Relaxed structures: Pm-3m BaMoO3(100) on P63/mmc Ti2AlC(0001)

6 cells of BaMoO3(100) on 12 of Ti2AlC(0001), with [012] along [11-20]; the film is strained by +3.1% and −3.7% in the plane and +0.5% along its normal. The learned potential PET-MAD placed the film on the substrate, for up to three pairs of terminations. DFT then relaxed up to 6 Å on each side of the interface, with the rest of the substrate held and the rest of the film rigid, and the same atoms of each slab alone.

The interface (24 Al, 18 Ba, 24 C, 18 Mo, 54 O and 48 Ti atoms), relaxed in r2SCAN+rVV10:
186
Lattice="-9.156 0 0 3.052 -10.5724 0 0 0 38.4" pbc="T T F"
Al -6.098 -8.812 7.385
Al -3.046 -8.812 7.385
Al 0.006 -8.812 7.385
Al -4.572 -6.169 7.385
Al -1.52 -6.169 7.385
Al 1.532 -6.169 7.385
Al -6.098 -3.526 7.385
Al -3.046 -3.526 7.385
Al 0.006 -3.526 7.385
Al -7.624 -0.883 7.385
Al -4.572 -0.883 7.385
Al -1.52 -0.883 7.385
Ti -4.577 -9.692 9.618
Ti -1.525 -9.692 9.618
Ti 1.527 -9.692 9.618
Ti -6.103 -7.049 9.618
Ti -3.051 -7.049 9.618
Ti 0.001 -7.049 9.618
Ti -7.629 -4.406 9.618
Ti -4.577 -4.406 9.618
Ti -1.525 -4.406 9.618
Ti -6.103 -1.763 9.618
Ti -3.051 -1.763 9.618
Ti 0.001 -1.763 9.618
C -4.577 -7.93 10.781
C -1.525 -7.93 10.781
C 1.527 -7.93 10.781
C -6.103 -5.287 10.781
C -3.051 -5.287 10.781
C 0.001 -5.287 10.781
C -7.629 -2.644 10.781
C -4.577 -2.644 10.781
C -1.525 -2.644 10.781
C -9.155 -0.001 10.781
C -6.103 -0.001 10.781
C -3.051 -0.001 10.781
Ti -6.103 -8.811 11.927
Ti -3.051 -8.811 11.927
Ti 0.001 -8.811 11.927
Ti -4.577 -6.168 11.927
Ti -1.525 -6.168 11.927
Ti 1.527 -6.168 11.927
Ti -6.103 -3.525 11.927
Ti -3.051 -3.525 11.927
Ti 0.001 -3.525 11.927
Ti -7.629 -0.881 11.927
Ti -4.577 -0.881 11.927
Ti -1.525 -0.881 11.927
Al -4.578 -9.691 14.176
Al -1.526 -9.691 14.176
Al 1.526 -9.691 14.176
Al -6.104 -7.048 14.176
Al -3.052 -7.048 14.176
Al 0 -7.048 14.176
Al -7.63 -4.405 14.176
Al -4.578 -4.405 14.176
Al -1.526 -4.405 14.176
Al -6.104 -1.762 14.176
Al -3.052 -1.762 14.176
Al 0 -1.762 14.176
Ti -4.551 -6.196 16.427
Ti -1.502 -6.186 16.398
Ti 1.538 -6.177 16.413
Ti -6.107 -3.514 16.412
Ti -3.094 -3.505 16.385
Ti 0.016 -3.526 16.376
Ti -7.631 -0.888 16.438
Ti -6.101 -8.803 16.493
Ti -3.032 -8.831 16.461
Ti 0.005 -8.805 16.528
Ti -1.589 -0.835 16.456
Ti -4.583 -0.874 16.551
C -6.121 -5.271 17.463
C -3.027 -5.286 17.481
C 0.038 -5.261 17.544
C -1.597 -2.617 17.47
C 3.016 -10.571 17.575
C -4.542 -7.966 17.582
C -1.502 -7.911 17.648
C 1.536 -7.896 17.607
C -7.648 -2.682 17.561
C -4.605 -2.661 17.592
C -0.014 -10.561 17.69
C -6.12 -0.028 17.674
Ti -1.541 -4.337 18.61
Ti -0.105 -1.82 18.644
Ti -6.008 -6.937 18.725
Ti -4.577 -4.458 18.686
Ti -4.577 -9.781 18.794
Ti -2.97 -7.002 18.77
Ti 0.029 -6.901 18.799
Ti -7.595 -4.414 18.804
Ti -6.228 -1.859 18.826
Ti 1.525 -9.661 18.862
Ti -1.604 -9.628 18.907
Ti -3.081 -1.859 18.903
O -2.945 -3.802 20.102
O -0.025 -3.577 20.105
O -6.183 -5.139 20.282
O -1.283 -0.989 20.257
O -5.312 -7.707 20.743
Mo -1.496 -5.35 20.737
Mo 0.041 -10.479 20.843
Mo 1.976 -7.101 20.829
O -2.698 -6.826 20.849
O 0.143 -6.38 20.824
Mo -4.923 -3.274 20.79
O -6.661 -2.312 20.848
Mo -8.368 -1.423 20.762
O -4.613 -10.235 20.885
O -1.709 -9.492 20.942
O 1.25 -8.925 20.89
Mo -3.527 -8.589 20.875
O -3.936 -1.603 20.908
Ba -7.83 -4.251 22.778
Ba -4.335 -6.029 22.92
O -5.059 -3.48 22.935
Ba -2.182 -2.504 22.865
Ba -5.768 -0.724 22.934
O 0.095 -10.437 23
Ba -6.296 -9.545 23.007
O -3.53 -8.652 23.022
Ba -0.737 -7.806 22.968
O -7.019 -6.845 22.973
O -1.452 -5.041 22.961
O 0.433 -1.675 22.959
O 0.305 -6.007 24.948
O -6.828 -2.511 24.926
O -4.026 -1.63 24.933
O -4.531 -10.444 24.961
Mo 0.046 -10.439 24.98
O -1.735 -9.55 24.98
Mo -3.513 -8.664 24.994
O 1.061 -8.657 24.965
O -5.297 -7.775 24.984
Mo -7.075 -6.875 24.978
O -2.491 -6.888 24.951
O -6.061 -5.13 24.982
Mo -1.474 -5.12 24.954
O -3.258 -4.255 24.958
Mo -5.045 -3.393 24.953
O -0.458 -3.385 24.982
Mo -8.609 -1.643 24.961
O -1.227 -0.751 24.991
O 0.048 -10.426 26.968
Ba -6.315 -9.549 26.968
O -3.513 -8.664 26.968
Ba -0.72 -7.787 26.968
O -7.074 -6.902 26.968
Ba -4.281 -6.025 26.968
O -1.478 -5.14 26.968
Ba -7.841 -4.263 26.968
O -5.039 -3.378 26.968
Ba -2.246 -2.501 26.968
O -8.6 -1.616 26.968
Ba -5.807 -0.739 26.968
O -4.53 -10.429 29.032
Mo 0.048 -10.429 29.008
O -1.733 -9.55 29.021
Mo -3.513 -8.667 29.008
O 1.066 -8.667 29.032
O -5.294 -7.788 29.021
Mo -7.074 -6.905 29.008
O -2.495 -6.905 29.032
O 0.302 -6.026 29.021
O -6.056 -5.143 29.032
Mo -1.478 -5.143 29.008
O -3.259 -4.264 29.021
Mo -5.039 -3.381 29.008
O -0.461 -3.38 29.032
O -6.82 -2.502 29.021
Mo -8.6 -1.619 29.008
O -4.021 -1.618 29.032
O -1.224 -0.74 29.021
O 0.048 -10.431 31.022
Ba -6.31 -9.547 30.95
O -3.512 -8.669 31.022
Ba -0.715 -7.785 30.95
O -7.073 -6.907 31.022
Ba -4.275 -6.023 30.95
O -1.478 -5.145 31.022
Ba -7.836 -4.261 30.95
O -5.038 -3.383 31.022
Ba -2.241 -2.499 30.95
O -8.599 -1.621 31.022
Ba -5.801 -0.737 30.95

The strained slab of Pm-3m BaMoO3(100) alone (18 Ba, 18 Mo and 54 O atoms), relaxed in r2SCAN+rVV10:
90
Lattice="-9.156 0 0 3.052 -10.5724 0 0 0 24" pbc="T T F"
O -4.534 -10.422 6.988
O -1.735 -9.537 6.973
O 1.061 -8.659 6.988
O -5.296 -7.775 6.973
O -2.499 -6.897 6.988
O 0.3 -6.013 6.973
O -6.06 -5.136 6.989
O -3.261 -4.25 6.973
O -0.465 -3.373 6.989
O -6.822 -2.488 6.973
O -4.026 -1.612 6.988
O -1.226 -0.727 6.973
Mo 0.049 -10.413 7.057
Mo -3.511 -8.651 7.057
Mo -7.072 -6.889 7.057
Mo -1.477 -5.127 7.057
Mo -5.037 -3.365 7.057
Mo -8.598 -1.603 7.057
Ba -6.312 -9.537 8.928
Ba -0.717 -7.775 8.928
Ba -4.278 -6.013 8.928
Ba -7.838 -4.251 8.928
Ba -2.243 -2.489 8.928
Ba -5.804 -0.727 8.928
O 0.044 -10.42 9.012
O -3.516 -8.658 9.012
O -7.077 -6.896 9.012
O -1.482 -5.133 9.012
O -5.043 -3.371 9.012
O -8.603 -1.609 9.012
O -4.533 -10.419 11.012
Mo 0.045 -10.419 11.027
O -1.735 -9.538 11.012
Mo -3.515 -8.657 11.027
O 1.063 -8.657 11.012
O -5.296 -7.776 11.012
Mo -7.076 -6.895 11.027
O -2.498 -6.894 11.012
O 0.3 -6.014 11.013
O -6.059 -5.132 11.012
Mo -1.481 -5.133 11.027
O -3.261 -4.252 11.013
Mo -5.041 -3.371 11.027
O -0.463 -3.37 11.012
O -6.822 -2.49 11.013
Mo -8.602 -1.608 11.027
O -4.024 -1.608 11.012
O -1.226 -0.727 11.013
O 0.047 -10.417 13.004
Ba -6.316 -9.54 13.004
O -3.514 -8.655 13.004
Ba -0.721 -7.778 13.004
O -7.074 -6.893 13.004
Ba -4.281 -6.016 13.004
O -1.479 -5.131 13.004
Ba -7.842 -4.254 13.004
O -5.04 -3.369 13.004
Ba -2.247 -2.491 13.004
O -8.6 -1.607 13.004
Ba -5.807 -0.729 13.004
Mo 0.047 -10.42 15.044
Mo -3.514 -8.658 15.044
Mo -7.074 -6.896 15.044
Mo -1.479 -5.134 15.044
Mo -5.04 -3.372 15.044
Mo -8.6 -1.61 15.044
O -4.531 -10.419 15.068
O -1.734 -9.541 15.057
O 1.065 -8.657 15.068
O -5.295 -7.779 15.057
O -2.496 -6.895 15.068
O 0.301 -6.017 15.057
O -6.057 -5.133 15.068
O -3.26 -4.255 15.057
O -0.461 -3.371 15.068
O -6.821 -2.493 15.057
O -4.022 -1.609 15.068
O -1.225 -0.731 15.057
Ba -6.311 -9.538 16.986
Ba -0.715 -7.776 16.986
Ba -4.276 -6.013 16.986
Ba -7.837 -4.251 16.986
Ba -2.241 -2.489 16.986
Ba -5.802 -0.727 16.986
O 0.048 -10.422 17.058
O -3.513 -8.66 17.058
O -7.074 -6.897 17.058
O -1.478 -5.135 17.058
O -5.039 -3.373 17.058
O -8.6 -1.611 17.058
